Relaxed point defects in AlGaAu2O4 (P-3m1)

Each is one defect in a periodic cell, named by the atoms that it adds and removes. Nearby atoms may have rearranged, and its site needn't be the most stable one. Unless it was free, the lattice is the bulk crystal's, which may come from another functional.

One Ga vacancy (Al12Au24Ga11O48, charge -3), loosely relaxed in r2SCAN:
95
Lattice="8.852 5.1107 0 0 10.2214 0 0 0 12.2806" pbc="T T T"
O 0 1.698 0.923
O 2.95 1.704 0.914
O 1.476 4.26 0.92
O 4.426 4.26 0.92
O 7.382 4.261 0.923
O 0 6.815 0.914
O 2.951 6.815 0.92
O 5.902 6.814 0.917
O 1.472 9.372 0.922
O 4.426 9.369 0.92
O 7.377 9.369 0.92
O 5.901 11.924 0.919
Au 2.945 1.708 3.033
Au 1.478 4.267 3.048
Au 4.425 4.259 3.048
Au 7.361 4.255 3.044
Au 2.954 6.811 3.047
Au 5.907 6.81 3.033
Au 8.849 6.832 3.044
Au 1.481 9.366 3.044
Au 4.431 9.368 3.047
Au 7.378 9.368 3.048
Au 5.897 11.92 3.048
Au 8.848 11.927 3.033
O 2.965 1.714 5.11
O 0.002 1.853 5.053
O 7.247 4.184 5.053
O 1.484 4.269 5.133
O 4.417 4.264 5.132
O 2.951 6.807 5.132
O 5.886 6.824 5.107
O 1.601 9.298 5.055
O 4.434 9.374 5.132
O 7.369 9.375 5.132
O 5.898 11.914 5.133
O 8.851 11.908 5.11
Ga 1.43 2.475 6.135
Ga 4.427 2.556 6.136
Ga 0.001 5.111 6.137
Ga 2.952 5.112 6.136
Ga 5.997 5.11 6.135
Ga 7.426 7.584 6.134
Ga 1.428 7.749 6.135
Ga 4.427 7.666 6.137
Ga 2.857 10.222 6.134
Ga 5.902 10.221 6.137
Ga 7.424 12.857 6.134
O 2.956 3.419 7.138
O 1.486 5.958 7.14
O 4.42 5.959 7.14
O 5.903 8.525 7.14
O 4.437 11.069 7.139
O 7.371 11.064 7.139
O 1.607 0.927 7.217
O 0.003 3.423 7.161
O 7.251 6.035 7.215
O 0 8.367 7.217
O 2.967 8.509 7.164
O 5.889 13.619 7.161
Au 0.001 3.405 9.238
Au 2.954 3.415 9.224
Au 1.475 5.961 9.223
Au 4.42 5.965 9.224
Au 7.367 5.97 9.226
Au 0.003 8.5 9.226
Au 2.947 8.522 9.239
Au 5.9 8.522 9.224
Au 1.491 11.079 9.227
Au 4.428 11.071 9.223
Au 7.374 11.062 9.224
Au 5.905 13.628 9.239
O 1.47 0.85 11.349
O 7.381 5.96 11.35
O 0 8.524 11.349
O 0 3.407 11.358
O 2.951 3.409 11.353
O 5.901 3.407 11.359
O 1.476 5.964 11.352
O 4.426 5.963 11.353
O 2.95 8.519 11.356
O 5.902 8.518 11.352
O 4.425 11.072 11.352
O 7.376 11.073 11.352
Al 0 0 12.276
Al 1.473 2.553 12.276
Al 4.426 2.556 12.276
Al 0 5.111 12.276
Al 2.95 5.111 12.277
Al 5.905 5.11 12.278
Al 1.473 7.67 12.276
Al 4.426 7.666 12.276
Al 7.379 7.663 12.277
Al 2.947 10.222 12.275
Al 5.902 10.222 12.276
Al 7.378 12.78 12.277

One Ga vacancy (Al12Au24Ga11O48, charge -2, atomic moments summing to 1 μB), loosely relaxed in r2SCAN:
95
Lattice="8.852 5.1107 0 0 10.2214 0 0 0 12.2806" pbc="T T T"
O 0.002 1.697 0.93
O 2.95 1.705 0.92
O 1.478 4.259 0.925
O 4.429 4.259 0.925
O 2.951 6.815 0.923
O 5.903 6.813 0.919
O 1.469 9.374 0.924
O 4.426 9.372 0.923
O 7.376 9.369 0.922
O 5.902 11.926 0.924
O 8.851 11.926 0.916
O 7.383 14.482 0.93
Au 0.001 1.718 3.048
Au 2.942 1.702 3.035
Au 1.473 4.261 3.048
Au 4.419 4.257 3.048
Au 2.951 6.81 3.046
Au 5.902 6.81 3.033
Au 1.485 9.361 3.045
Au 4.425 9.372 3.047
Au 7.373 9.369 3.047
Au 5.895 11.922 3.048
Au 8.85 11.922 3.032
Au 7.366 14.47 3.047
O 7.25 4.185 5.049
O 2.962 1.713 5.108
O 0.001 1.849 5.05
O 1.485 4.266 5.129
O 4.418 4.262 5.128
O 2.952 6.806 5.13
O 5.887 6.823 5.107
O 1.597 9.299 5.052
O 4.432 9.375 5.13
O 7.368 9.376 5.131
O 5.897 11.915 5.129
O 8.849 11.91 5.109
Ga 1.428 2.477 6.135
Ga 4.426 2.556 6.136
Ga 0 5.111 6.136
Ga 2.952 5.114 6.136
Ga 5.998 5.114 6.137
Ga 7.424 7.586 6.137
Ga 1.429 7.747 6.132
Ga 4.426 7.667 6.136
Ga 2.855 10.219 6.132
Ga 5.901 10.219 6.136
Ga 7.425 12.856 6.134
O 2.955 3.418 7.143
O 1.485 5.958 7.141
O 4.421 5.957 7.142
O 5.901 8.526 7.142
O 4.435 11.071 7.143
O 7.368 11.067 7.142
O 1.604 0.927 7.222
O 0.004 3.422 7.162
O 7.255 6.035 7.218
O 0.001 8.372 7.221
O 2.965 8.511 7.165
O 5.892 13.62 7.163
Au 1.488 0.863 9.224
Au 0.003 3.407 9.239
Au 2.958 3.409 9.224
Au 1.481 5.961 9.224
Au 4.428 5.96 9.225
Au 7.368 5.972 9.226
Au 0.001 8.503 9.224
Au 2.952 8.521 9.239
Au 5.906 8.522 9.225
Au 4.434 11.075 9.224
Au 7.381 11.071 9.224
Au 5.911 13.63 9.237
O 1.468 0.85 11.342
O 2.95 3.407 11.348
O 1.475 5.964 11.35
O 4.426 5.96 11.349
O 7.382 5.958 11.347
O 5.9 8.518 11.349
O 4.423 11.073 11.347
O 7.373 11.074 11.347
O 8.849 13.635 11.342
O 0.001 3.406 11.356
O 5.901 3.406 11.353
O 2.949 8.519 11.353
Al 0 0 12.276
Al 1.472 2.553 12.277
Al 4.425 2.556 12.276
Al 0 5.111 12.276
Al 2.95 5.113 12.276
Al 5.906 5.112 12.276
Al 1.473 7.669 12.276
Al 4.426 7.666 12.276
Al 7.378 7.663 12.276
Al 2.946 10.221 12.277
Al 5.901 10.22 12.276
Al 7.379 12.779 12.276

One Au vacancy (Al12Au23Ga12O48, charge -1), loosely relaxed in r2SCAN:
95
Lattice="8.852 5.1107 0 0 10.2214 0 0 0 12.2806" pbc="T T T"
Al -0.001 0.051 0.03
Al 1.432 2.535 0.031
Al 4.414 2.555 0.003
Al 2.941 5.108 0.003
Al 7.415 7.645 0.03
Al 1.471 7.679 0.002
Al 4.434 7.665 0.002
Al 5.908 10.218 0.002
Al 7.376 12.79 0.002
O 2.946 1.7 0.932
O 1.465 4.26 0.938
O 4.42 4.26 0.925
O 7.371 4.27 0.937
O 2.949 6.816 0.927
O 5.903 6.81 0.933
O 8.85 6.818 0.868
O 1.477 9.378 0.931
O 4.429 9.37 0.922
O 7.382 9.373 0.931
O 5.9 11.929 0.927
O 8.849 11.933 0.924
Au 2.888 1.704 3.026
Au 1.439 4.205 3.028
Au 4.421 4.259 3.029
Au 7.405 4.32 3.028
Au -0.001 6.818 3.028
Au 2.947 6.809 3.03
Au 5.959 6.81 3.028
Au 7.408 9.321 3.027
Au 1.446 9.424 3.027
Au 4.427 9.369 3.029
Au 5.902 11.933 3.03
O 1.465 4.261 5.112
O 4.419 4.258 5.126
O 7.368 4.264 5.112
O 2.947 6.814 5.128
O 5.897 6.808 5.117
O 1.478 9.372 5.118
O 4.426 9.369 5.13
O 7.378 9.375 5.118
O 2.948 11.919 5.117
O 5.898 11.927 5.128
O 8.848 11.929 5.128
O 8.849 6.814 5.155
Ga 1.439 2.535 6.101
Ga 4.414 2.552 6.133
Ga 2.94 5.104 6.132
Ga 5.898 5.111 6.137
Ga 8.85 5.151 6.102
Ga 7.409 7.646 6.102
Ga 1.471 7.676 6.134
Ga 4.433 7.662 6.134
Ga 2.949 10.221 6.137
Ga 5.907 10.215 6.134
Ga 8.849 10.222 6.137
Ga 7.375 12.788 6.133
O 2.932 3.398 7.136
O 5.892 3.404 7.144
O 1.473 5.97 7.145
O 4.417 5.957 7.146
O 2.956 8.513 7.147
O 5.916 8.508 7.139
O 4.432 11.07 7.146
O 7.375 11.082 7.147
O 8.849 13.647 7.137
O -0.001 3.433 7.164
O 7.353 5.948 7.164
O 1.497 11.06 7.164
Au 2.94 3.405 9.247
Au 5.894 3.404 9.248
Au 1.474 5.97 9.249
Au 4.419 5.96 9.249
Au 7.367 5.956 9.245
Au 2.955 8.516 9.248
Au 5.909 8.516 9.247
Au 8.85 8.53 9.245
Au 1.485 11.067 9.245
Au 4.431 11.07 9.248
Au 7.376 11.078 9.248
Au 8.849 13.639 9.247
O 0 3.446 11.331
O 7.345 5.947 11.331
O 1.505 11.058 11.331
O 2.938 3.406 11.361
O 5.894 3.407 11.358
O 1.474 5.972 11.358
O 4.417 5.963 11.356
O 2.954 8.516 11.355
O 5.911 8.514 11.358
O 4.431 11.074 11.355
O 7.374 11.083 11.355
O 8.848 13.644 11.36
Al 5.899 5.113 12.279
Al 2.951 10.223 12.277
Al 8.849 10.226 12.278

One interstitial O atom (Al12Au24Ga12O49, charge -2), loosely relaxed in r2SCAN:
97
Lattice="8.852 5.1107 0 0 10.2214 0 0 0 12.2806" pbc="T T T"
Al 4.396 2.555 0.016
Al 2.938 5.121 0.016
Al 4.427 7.667 0.023
Al 5.887 10.229 0.016
Al 8.838 10.249 0.015
O 7.347 4.261 0.82
O 8.836 6.841 0.822
O 1.451 9.385 0.771
O 2.915 1.703 0.923
O 1.462 4.282 0.924
O 4.401 4.257 0.92
O 2.951 6.815 0.936
O 5.91 6.81 0.927
O 4.427 9.37 0.937
O 7.367 9.394 0.919
O 5.876 11.926 0.924
O 8.836 11.959 0.922
Au 2.906 1.679 3.046
Au 0.003 1.985 2.966
Au 4.365 4.22 3.05
Au 5.938 6.79 3.04
Au -0.001 6.865 3.044
Au 1.822 9.173 2.976
Au 7.388 9.434 3.049
Au 7.13 14.336 2.962
Au 1.49 4.308 3.051
Au 3.011 6.737 3.06
Au 4.516 9.354 3.061
Au 5.86 11.885 3.051
O 0.082 10.169 3.659
O 0.007 6.812 5.143
O 5.909 6.806 5.131
O 2.954 11.915 5.146
O 0.007 1.905 5.186
O 4.402 4.24 5.163
O 1.492 4.283 5.161
O 2.98 6.786 5.169
O 4.463 9.354 5.168
O 7.378 9.394 5.164
O 5.885 11.893 5.162
O 7.2 14.368 5.185
O 1.663 9.259 5.296
Ga 0.019 10.204 5.578
Ga 0.007 5.121 6.146
Ga 4.418 12.76 6.148
Ga 1.48 2.559 6.199
Ga 2.962 5.103 6.163
Ga 5.907 5.092 6.196
Ga 4.449 7.649 6.151
Ga 1.489 7.656 6.237
Ga 7.392 7.664 6.196
Ga 2.963 10.21 6.239
Ga 5.911 10.21 6.164
Ga 7.372 12.766 6.197
O 1.482 0.87 7.141
O 7.392 5.95 7.106
O 8.837 13.612 7.136
O 2.956 3.408 7.181
O 0.009 3.464 7.211
O 4.442 5.944 7.179
O 1.49 5.954 7.184
O 3.038 8.465 7.244
O 5.922 8.508 7.179
O 4.439 11.059 7.185
O 7.377 11.064 7.181
O 5.853 13.587 7.211
Au 1.463 0.864 9.197
Au 7.381 5.958 9.181
Au 8.834 13.633 9.194
Au 2.938 3.412 9.267
Au 5.862 3.386 9.268
Au 1.476 5.979 9.272
Au 4.436 5.954 9.267
Au 2.991 8.495 9.288
Au 5.913 8.513 9.267
Au 8.85 8.56 9.268
Au 4.413 11.064 9.273
Au 7.365 11.081 9.267
O 1.474 0.891 11.287
O 5.846 3.391 11.343
O 7.345 5.983 11.293
O 8.84 8.575 11.343
O 8.819 13.612 11.285
O 2.93 3.42 11.365
O 1.468 5.984 11.372
O 4.418 5.966 11.369
O 2.986 8.5 11.354
O 5.895 8.525 11.369
O 4.405 11.07 11.373
O 7.357 11.087 11.364
Al 8.837 5.121 12.22
Al 1.453 2.569 12.256
Al 5.891 5.11 12.256
Al 1.459 7.693 12.258
Al 7.373 7.677 12.256
Al 2.92 10.225 12.259
Al 7.354 12.792 12.254

One interstitial O atom (Al12Au24Ga12O49, charge -1, atomic moments summing to 1 μB), loosely relaxed in r2SCAN:
97
Lattice="8.852 5.1107 0 0 10.2214 0 0 0 12.2806" pbc="T T T"
Al 4.411 2.558 0.013
Al 2.946 5.122 0.009
Al 4.435 7.669 0.015
Al 5.901 10.228 0.009
Al 8.85 10.244 0.01
O 0.002 1.736 0.865
O 2.933 1.706 0.928
O 1.474 4.285 0.921
O 4.408 4.258 0.928
O 7.354 4.259 0.877
O 2.959 6.819 0.931
O 5.914 6.814 0.934
O 1.489 9.378 0.851
O 4.441 9.372 0.929
O 7.377 9.391 0.92
O 5.887 11.925 0.938
O 8.849 11.953 0.932
Au 2.922 1.691 3.043
Au 0.024 1.975 2.987
Au 7.038 4.073 3.029
Au 1.482 4.316 3.049
Au 0.004 6.85 3.043
Au 5.933 6.792 3.042
Au 1.795 9.239 3.006
Au 7.38 9.415 3.045
Au 5.854 11.858 3.049
Au 4.327 4.228 3.051
Au 2.997 6.758 3.051
Au 4.5 9.352 3.052
O 8.79 15.203 3.558
O 0.013 1.859 5.141
O 0 6.815 5.14
O 5.904 6.805 5.136
O 2.955 11.92 5.141
O 4.395 4.247 5.167
O 7.194 4.154 5.181
O 1.488 4.28 5.162
O 2.969 6.793 5.16
O 1.642 9.292 5.188
O 4.459 9.362 5.163
O 7.376 9.386 5.16
O 5.885 11.894 5.155
Ga 8.846 15.31 5.694
Ga 0.005 5.115 6.144
Ga 4.438 7.658 6.144
Ga 4.419 12.767 6.148
Ga 1.476 2.555 6.185
Ga 2.95 5.107 6.168
Ga 5.89 5.101 6.205
Ga 1.488 7.665 6.191
Ga 7.39 7.662 6.176
Ga 2.961 10.215 6.209
Ga 5.908 10.21 6.167
Ga 7.369 12.763 6.2
O 1.459 0.844 7.113
O 7.406 5.944 7.094
O 0 8.538 7.101
O 0.004 3.439 7.193
O 2.949 3.401 7.18
O 1.477 5.966 7.176
O 4.429 5.958 7.18
O 2.999 8.489 7.208
O 5.915 8.504 7.174
O 4.433 11.065 7.179
O 7.38 11.067 7.178
O 5.863 13.597 7.21
Au 1.461 0.848 9.197
Au 7.394 5.956 9.193
Au 8.851 13.651 9.195
Au 0 3.43 9.261
Au 2.941 3.406 9.266
Au 1.472 5.976 9.265
Au 4.432 5.959 9.271
Au 2.97 8.509 9.271
Au 5.914 8.514 9.262
Au 4.42 11.068 9.269
Au 7.378 11.081 9.269
Au 5.884 13.617 9.275
O 1.48 0.873 11.311
O 7.369 5.974 11.321
O 2.981 8.51 11.349
O 8.851 8.559 11.342
O 8.844 13.63 11.317
O 2.942 3.416 11.361
O 5.872 3.397 11.355
O 1.475 5.985 11.363
O 4.43 5.964 11.368
O 5.906 8.523 11.361
O 4.42 11.076 11.367
O 7.37 11.093 11.366
Al 1.467 2.569 12.261
Al 5.904 5.113 12.271
Al 8.851 5.119 12.262
Al 1.475 7.688 12.268
Al 7.383 7.676 12.264
Al 2.942 10.226 12.264
Al 7.372 12.795 12.271

One interstitial Ga atom (Al12Au24Ga13O48, charge +3), loosely relaxed in r2SCAN:
97
Lattice="8.852 5.1107 0 0 10.2214 0 0 0 12.2806" pbc="T T T"
O 0.073 1.659 0.861
O 2.855 1.658 0.912
O 1.465 4.23 0.908
O 4.423 4.253 0.934
O 7.396 4.281 0.908
O 0.003 6.818 0.932
O 2.931 6.811 0.939
O 5.893 6.826 0.924
O 4.4 9.384 0.918
O 7.361 9.369 0.925
O 1.465 9.471 0.908
O 5.894 11.943 0.94
Ga 1.398 0.893 2.044
Au 1.465 4.179 2.997
Au 4.479 4.307 3.014
Au 7.441 4.307 2.997
Au 2.946 6.706 3.027
Au 5.782 6.841 3.017
Au 4.381 9.394 3.007
Au 7.288 9.458 3.021
Au 8.834 11.856 3.012
Au 5.989 11.984 3.026
Au 8.469 7.039 3.202
Au 1.517 9.027 3.151
Au 3.263 12.063 3.152
O 1.478 4.233 5.081
O 4.44 4.253 5.083
O 0.012 6.804 5.083
O 2.951 6.798 5.092
O 5.901 6.822 5.098
O 4.421 9.373 5.089
O 7.369 9.366 5.102
O 5.915 11.933 5.09
O 7.401 14.491 5.08
O 0.01 1.699 5.223
O 1.489 9.355 5.188
O 2.971 11.92 5.187
Ga 0.003 5.107 6.112
Ga 2.959 5.103 6.113
Ga 5.907 5.11 6.111
Ga 4.434 7.657 6.121
Ga 5.912 10.219 6.122
Ga 7.388 12.773 6.112
Ga 1.488 2.566 6.172
Ga 1.483 7.641 6.173
Ga 7.37 7.67 6.187
Ga 2.977 10.206 6.172
Ga 4.453 12.782 6.174
Ga 8.85 15.317 6.172
O 0.006 3.428 7.145
O 2.97 3.423 7.135
O 1.483 5.941 7.121
O 7.361 5.947 7.143
O 4.431 5.953 7.12
O 2.974 8.493 7.142
O 5.896 8.521 7.133
O 4.46 11.066 7.141
O 7.386 11.074 7.12
O 5.924 13.633 7.12
O 8.847 13.605 7.135
O 1.492 11.064 7.151
Au 2.969 3.418 9.222
Au 5.912 3.414 9.227
Au 1.476 5.949 9.227
Au 4.422 5.961 9.229
Au 7.354 5.969 9.223
Au 2.951 8.499 9.23
Au 5.885 8.525 9.232
Au 8.836 8.531 9.224
Au 1.482 11.068 9.206
Au 4.444 11.084 9.231
Au 7.374 11.077 9.229
Au 8.849 13.607 9.221
O 2.975 3.407 11.338
O 5.914 3.423 11.347
O 1.468 5.942 11.347
O 7.349 5.991 11.329
O 0.011 8.495 11.336
O 2.927 8.496 11.347
O 5.869 8.535 11.344
O 8.812 8.527 11.33
O 1.478 11.072 11.288
O 4.432 11.105 11.35
O 4.413 5.963 11.356
O 7.367 11.082 11.356
Al 1.466 2.618 12.097
Al 8.793 5.086 12.097
Al 2.994 10.195 12.13
Al 4.458 2.581 12.235
Al 1.467 7.625 12.235
Al 7.33 7.692 12.231
Al 2.946 5.114 12.267
Al 5.889 5.121 12.263
Al 4.417 7.662 12.268
Al 5.899 10.23 12.269
Al 8.836 10.227 12.264
Al 7.371 12.777 12.266

One interstitial Ga atom (Al12Au24Ga13O48, charge +1), loosely relaxed in r2SCAN:
97
Lattice="8.852 5.1107 0 0 10.2214 0 0 0 12.2806" pbc="T T T"
O 7.384 14.48 0.749
O 0.007 1.706 0.762
O 1.494 9.361 0.796
O 4.417 4.245 0.932
O 1.475 4.273 0.935
O 0.007 6.83 0.921
O 2.974 6.807 0.924
O 5.92 6.806 0.913
O 4.445 9.355 0.925
O 7.385 9.387 0.929
O 2.942 11.913 0.924
O 5.891 11.92 0.936
Au 7.049 4.081 2.865
Au 8.844 7.169 2.875
Au 1.75 9.214 2.905
Au 2.888 1.669 3.018
Au 4.346 4.225 3.019
Au 1.476 4.321 3.022
Au 3.009 6.771 3.013
Au 5.966 6.777 3.017
Au 4.498 9.339 3.014
Au 7.373 9.443 3.017
Au 5.842 11.881 3.023
Au 8.848 11.996 3.017
Ga 8.787 5.124 4.139
O 2.911 1.683 5.118
O 1.462 4.257 5.098
O 4.419 4.253 5.099
O 2.95 6.816 5.101
O 5.928 6.795 5.132
O 4.42 9.363 5.1
O 7.375 9.374 5.1
O 5.893 11.931 5.098
O 8.846 11.964 5.122
O 8.842 6.691 5.344
O 1.379 9.42 5.287
O 7.483 4.326 5.368
Ga 4.411 2.549 6.12
Ga 2.944 5.109 6.126
Ga 4.431 7.659 6.12
Ga 5.895 10.222 6.126
Ga 8.847 10.233 6.119
Ga 1.474 2.561 6.162
Ga 5.881 5.112 6.17
Ga 1.481 7.655 6.155
Ga 7.363 7.679 6.167
Ga 2.957 10.217 6.153
Ga 7.369 12.767 6.167
Ga 8.839 5.113 6.729
O 2.95 3.412 7.123
O 5.873 3.391 7.136
O 1.476 5.952 7.124
O 4.407 5.96 7.13
O 2.966 8.506 7.132
O 5.89 8.531 7.129
O 8.849 8.543 7.134
O 4.431 11.072 7.123
O 7.368 11.064 7.125
O 7.281 6.019 7.287
O 0.013 8.42 7.275
O 1.558 11.108 7.27
Au 0.005 3.437 9.23
Au 2.959 3.422 9.236
Au 1.487 5.95 9.237
Au 4.411 5.958 9.238
Au 2.977 8.503 9.229
Au 5.897 8.531 9.238
Au 4.442 11.069 9.237
Au 7.367 11.058 9.237
Au 5.876 13.61 9.231
Au 7.325 5.995 9.312
Au 0.009 8.455 9.309
Au 1.533 11.097 9.308
O 0.007 3.465 11.322
O 4.432 5.947 11.346
O 7.359 5.98 11.32
O 0.021 8.488 11.326
O 3.003 8.49 11.322
O 5.918 8.524 11.346
O 1.511 11.077 11.328
O 5.855 13.596 11.322
O 2.945 3.409 11.352
O 1.49 5.964 11.35
O 4.432 11.063 11.352
O 7.372 11.081 11.351
Al 1.474 2.562 12.236
Al 5.905 5.101 12.232
Al 1.498 7.662 12.242
Al 7.389 7.674 12.234
Al 0.009 10.22 12.223
Al 2.966 10.207 12.241
Al 7.375 12.779 12.234
Al 0.006 5.131 12.267
Al 2.956 5.108 12.266
Al 4.451 7.654 12.264
Al 5.907 10.221 12.266
Al 4.413 12.765 12.268

One interstitial Ga atom (Al12Au24Ga13O48, charge +2, atomic moments summing to 0.9 μB), loosely relaxed in r2SCAN:
97
Lattice="8.852 5.1107 0 0 10.2214 0 0 0 12.2806" pbc="T T T"
O 0.076 1.659 0.805
O 2.86 1.662 0.844
O 1.467 9.466 0.849
O 1.465 4.235 0.898
O 4.419 4.254 0.932
O 7.392 4.279 0.9
O 0.001 6.822 0.93
O 2.934 6.813 0.934
O 5.896 6.821 0.922
O 4.404 9.382 0.907
O 7.367 9.37 0.921
O 5.894 11.939 0.936
Ga 1.392 0.91 2.052
Au 1.464 4.175 2.998
Au 4.478 4.298 3.014
Au 7.441 4.309 2.999
Au 2.943 6.71 3.023
Au 5.784 6.843 3.016
Au 4.383 9.393 3.007
Au 7.293 9.454 3.018
Au 8.846 11.86 3.013
Au 5.989 11.981 3.023
Au 8.451 7.047 3.224
Au 1.51 9.022 3.164
Au 3.276 12.073 3.171
O 1.476 4.235 5.093
O 4.437 4.254 5.088
O 0.009 6.807 5.089
O 2.949 6.798 5.096
O 5.9 6.82 5.102
O 4.422 9.371 5.1
O 7.37 9.367 5.105
O 5.913 11.933 5.094
O 7.397 14.49 5.092
O 1.487 9.355 5.227
O 2.966 11.92 5.233
O 0.011 1.696 5.266
Ga 0.004 5.11 6.115
Ga 2.955 5.106 6.115
Ga 5.904 5.108 6.115
Ga 4.435 7.657 6.121
Ga 5.913 10.217 6.122
Ga 7.382 12.774 6.115
Ga 1.486 2.563 6.184
Ga 1.483 7.647 6.176
Ga 7.375 7.666 6.191
Ga 2.974 10.207 6.18
Ga 4.445 12.778 6.178
Ga 8.851 15.317 6.183
O 2.967 3.434 7.144
O 1.48 5.949 7.123
O 4.429 5.954 7.117
O 2.983 8.488 7.148
O 5.902 8.517 7.134
O 4.469 11.059 7.149
O 7.385 11.075 7.118
O 5.915 13.63 7.122
O 8.837 13.6 7.144
O 0.004 3.439 7.153
O 7.35 5.942 7.152
O 1.492 11.061 7.167
Au 2.968 3.427 9.223
Au 5.909 3.412 9.23
Au 1.473 5.953 9.23
Au 4.423 5.962 9.227
Au 7.352 5.963 9.223
Au 2.958 8.493 9.228
Au 5.891 8.523 9.235
Au 8.837 8.536 9.222
Au 1.485 11.066 9.194
Au 4.45 11.078 9.229
Au 7.376 11.074 9.228
Au 8.843 13.604 9.223
O 1.478 11.069 11.241
O 2.971 3.425 11.325
O 5.901 3.415 11.349
O 1.467 5.958 11.347
O 7.341 5.978 11.32
O 2.943 8.493 11.335
O 5.885 8.526 11.345
O 8.82 8.54 11.318
O 4.445 11.092 11.335
O 8.847 13.602 11.327
O 4.414 5.964 11.355
O 7.369 11.082 11.355
Al 1.469 2.604 12.091
Al 8.806 5.091 12.096
Al 2.984 10.202 12.126
Al 4.437 2.569 12.241
Al 1.469 7.648 12.241
Al 7.351 7.68 12.236
Al 2.943 5.119 12.264
Al 5.887 5.115 12.261
Al 4.423 7.663 12.265
Al 5.903 10.224 12.265
Al 8.841 10.231 12.261
Al 7.366 12.778 12.264

One interstitial Al atom (Al13Au24Ga12O48, charge +3), loosely relaxed in r2SCAN:
97
Lattice="8.852 5.1107 0 0 10.2214 0 0 0 12.2806" pbc="T T T"
O 0.004 1.706 0.873
O 1.48 4.258 0.907
O 4.429 4.255 0.907
O 0.004 6.807 0.91
O 2.955 6.812 0.905
O 5.9 6.816 0.911
O 1.483 9.366 0.876
O 4.431 9.369 0.905
O 7.382 9.37 0.906
O 2.96 11.927 0.91
O 5.904 11.923 0.907
O 7.376 14.477 0.873
Au 7.256 4.192 2.923
Au 8.849 6.95 2.924
Au 1.598 9.299 2.928
Au 4.392 4.248 2.998
Au 1.486 4.288 3.003
Au 0.003 6.825 3.006
Au 2.967 6.795 3.001
Au 5.902 6.812 3.004
Au 4.451 9.364 3.001
Au 7.369 9.4 2.999
Au 2.945 11.917 3.006
Au 5.879 11.901 3.002
Al 8.848 5.11 4.646
O 2.92 1.689 5.111
O 1.466 4.26 5.097
O 4.421 4.253 5.094
O 7.365 4.257 5.065
O 2.946 6.818 5.098
O 5.918 6.801 5.107
O 8.845 6.819 5.068
O 1.472 9.368 5.076
O 4.418 9.367 5.099
O 7.377 9.371 5.094
O 5.892 11.927 5.096
O 8.846 11.954 5.111
Ga 1.482 2.574 6.113
Ga 4.424 2.556 6.112
Ga 2.946 5.112 6.11
Ga 5.871 5.112 6.11
Ga 1.482 7.645 6.114
Ga 4.418 7.667 6.113
Ga 7.357 7.687 6.11
Ga 2.969 10.221 6.114
Ga 5.896 10.22 6.11
Ga 8.848 10.218 6.113
Ga 7.361 12.756 6.113
O 2.96 3.41 7.13
O 5.931 3.425 7.114
O 1.467 5.949 7.134
O 4.413 5.97 7.127
O 2.915 8.535 7.117
O 5.885 8.52 7.128
O 8.848 8.478 7.114
O 4.431 11.083 7.134
O 7.376 11.059 7.129
O 7.312 5.997 7.157
O 1.53 11.103 7.166
O 8.85 13.561 7.165
Ga 8.841 5.113 7.731
Au 0.003 3.387 9.219
Au 2.991 3.443 9.224
Au 1.484 5.91 9.231
Au 4.377 5.976 9.227
Au 2.947 8.517 9.221
Au 5.864 8.549 9.229
Au 7.37 11.027 9.224
Au 4.489 11.092 9.23
Au 5.923 13.638 9.219
Au 7.182 6.074 9.314
Au 0.005 8.298 9.316
Au 1.66 11.173 9.314
O 0.003 3.406 11.316
O 2.959 3.409 11.319
O 1.478 5.954 11.321
O 4.424 5.964 11.323
O 2.955 8.517 11.317
O 5.899 8.52 11.324
O 4.435 11.076 11.32
O 7.38 11.066 11.32
O 5.905 13.628 11.316
O 7.372 5.966 11.357
O 0.005 8.507 11.357
O 1.489 11.075 11.356
Al 1.489 2.57 12.256
Al 0.004 5.107 12.256
Al 2.955 5.11 12.257
Al 5.886 5.111 12.256
Al 1.488 7.649 12.26
Al 4.428 7.666 12.256
Al 7.371 7.68 12.256
Al 0.004 10.22 12.254
Al 2.973 10.22 12.26
Al 5.905 10.219 12.258
Al 4.431 12.777 12.255
Al 7.372 12.759 12.256
